Relaxed structures: P63/mmc Lu(10-10) on P63/mmc Zr2InN(10-10)

5 cells of Lu(10-10) on 2 of Zr2InN(10-10), with [1-21-3] along [1-210]; the film is strained by +2.1% and +0.1% in the plane and −1.0% along its normal. The learned potential PET-MAD placed the film on the substrate, for up to three pairs of terminations. DFT then relaxed up to 6 Å on each side of the interface, with the rest of the substrate held and the rest of the film rigid, and the same atoms of each slab alone.

The interface (In20Lu40N20Zr40), relaxed in r2SCAN+rVV10:
120
Lattice="-6.5708 0 0 -3.2854 -14.8756 0 0 0 38.4" pbc="T T F"
In -6.565 -3.721 6.551
In -3.28 -3.721 6.551
Zr -4.925 -6.173 7.688
Zr -1.64 -6.173 7.688
Zr -4.921 -1.269 7.688
Zr -1.635 -1.269 7.688
N -6.567 -7.418 8.429
N -3.282 -7.418 8.429
N -6.568 -0.024 8.425
N -3.282 -0.024 8.425
Zr -8.215 -13.706 9.414
Zr -4.929 -13.706 9.414
Zr -8.211 -8.609 9.42
Zr -4.926 -8.609 9.42
In -4.93 -3.719 9.43
In -1.645 -3.719 9.43
In -6.566 -11.157 10.142
In -3.281 -11.157 10.142
Zr -6.572 -6.171 10.428
Zr -3.286 -6.171 10.428
Zr -6.569 -1.267 10.429
Zr -3.283 -1.267 10.429
N -8.212 -14.838 11.321
N -4.927 -14.838 11.321
N -8.212 -7.469 11.323
N -4.927 -7.469 11.323
Zr -6.573 -13.604 12.267
Zr -3.288 -13.604 12.267
Zr -6.569 -8.712 12.268
Zr -3.283 -8.712 12.268
In -6.579 -3.718 12.303
In -3.293 -3.718 12.303
In -8.213 -11.157 13.204
In -4.928 -11.157 13.204
Zr -4.928 -6.187 13.204
Zr -1.643 -6.187 13.204
Zr -4.928 -1.251 13.204
Zr -1.643 -1.251 13.204
N -6.571 -7.438 14.152
N -3.285 -7.438 14.152
N -3.285 0 14.152
N 0 0 14.152
Zr -8.213 -13.625 15.101
Zr -4.928 -13.625 15.101
Zr -8.213 -8.688 15.101
Zr -4.928 -8.688 15.101
In -4.928 -3.719 15.101
In -1.643 -3.719 15.101
In -6.571 -11.157 15.962
In -3.285 -11.157 15.956
Zr -3.291 -6.159 16.049
Zr -6.565 -1.278 16.049
Zr -6.571 -6.159 16.051
Zr -3.285 -1.279 16.052
N -1.648 -7.353 16.997
N -4.932 -7.323 17.023
N -4.924 -0.115 17.024
N -1.637 -0.085 16.997
Zr -6.572 -13.671 17.865
Zr -3.268 -13.682 17.871
Zr -6.569 -8.643 17.866
Zr -3.303 -8.631 17.871
In -6.595 -3.711 18.187
In -3.262 -3.725 18.188
In -8.228 -11.164 18.576
In -4.913 -11.149 18.575
Zr -1.643 -6.218 19.002
Zr -1.642 -1.218 19.003
Zr -4.954 -6.161 19.091
Zr -4.902 -1.276 19.093
N -9.853 -14.866 19.832
N -6.549 -14.871 19.85
N -6.591 -7.441 19.849
N -3.288 -7.446 19.831
Zr -8.186 -13.572 20.547
Zr -4.93 -13.557 20.529
Zr -8.21 -8.755 20.529
Zr -4.954 -8.74 20.546
In -6.57 -11.156 21.233
In -3.285 -11.156 21.295
Lu -1.64 -3.718 21.36
Lu -3.346 -6.598 22.064
Lu -6.509 -0.837 22.066
Lu -6.602 -6.602 22.339
Lu -3.253 -0.834 22.34
Lu -4.927 -3.718 22.715
Lu -8.131 -12.47 23.364
Lu -5.011 -9.839 23.364
Lu -4.786 -13.121 23.502
Lu -8.356 -9.189 23.502
Lu -2.497 -5.18 24.95
Lu -0.785 -2.252 24.953
Lu -8.625 -14.476 25.388
Lu -4.514 -7.831 25.386
Lu -6.571 -11.154 25.671
Lu -5.886 -5.073 26.011
Lu -3.966 -2.357 26.01
Lu -3.285 -11.153 26.096
Lu -5.308 -14.248 26.334
Lu -7.832 -8.058 26.333
Lu -7.556 -12.642 28.253
Lu -5.585 -9.667 28.253
Lu -3.614 -6.692 28.253
Lu -1.643 -3.717 28.253
Lu -6.242 -0.742 28.253
Lu -4.267 -12.641 29.206
Lu -2.296 -9.666 29.206
Lu -6.895 -6.691 29.206
Lu -4.924 -3.716 29.206
Lu -2.953 -0.741 29.206
Lu -8.539 -14.131 31.09
Lu -6.568 -11.156 31.09
Lu -4.596 -8.181 31.09
Lu -2.625 -5.205 31.09
Lu -0.654 -2.23 31.09
Lu -5.253 -14.13 32.034
Lu -3.282 -11.155 32.034
Lu -7.881 -8.18 32.034
Lu -5.91 -5.205 32.034
Lu -3.939 -2.23 32.034

The strained slab of P63/mmc Lu(10-10) alone (Lu40), relaxed in r2SCAN+rVV10:
40
Lattice="-6.5708 0 0 -3.2854 -14.8756 0 0 0 23.04" pbc="T T F"
Lu -7.556 -12.642 6.577
Lu -5.585 -9.667 6.577
Lu -3.614 -6.692 6.577
Lu -1.643 -3.717 6.577
Lu -6.242 -0.742 6.577
Lu -4.271 -12.642 7.589
Lu -2.3 -9.667 7.589
Lu -6.899 -6.692 7.589
Lu -4.928 -3.717 7.589
Lu -2.957 -0.742 7.589
Lu -8.543 -14.13 9.454
Lu -6.571 -11.155 9.454
Lu -4.6 -8.179 9.454
Lu -2.629 -5.204 9.454
Lu -0.658 -2.229 9.454
Lu -5.257 -14.129 10.457
Lu -3.286 -11.154 10.457
Lu -7.885 -8.179 10.457
Lu -5.914 -5.204 10.457
Lu -3.943 -2.229 10.457
Lu -7.558 -12.643 12.523
Lu -5.587 -9.668 12.523
Lu -3.616 -6.693 12.523
Lu -1.644 -3.718 12.523
Lu -6.244 -0.743 12.523
Lu -4.269 -12.642 13.475
Lu -2.298 -9.667 13.475
Lu -6.897 -6.692 13.475
Lu -4.926 -3.717 13.475
Lu -2.955 -0.742 13.475
Lu -8.541 -14.132 15.359
Lu -6.569 -11.157 15.359
Lu -4.598 -8.182 15.359
Lu -2.627 -5.207 15.359
Lu -0.656 -2.231 15.359
Lu -5.255 -14.131 16.303
Lu -3.284 -11.156 16.303
Lu -7.883 -8.181 16.303
Lu -5.912 -5.206 16.303
Lu -3.941 -2.231 16.303
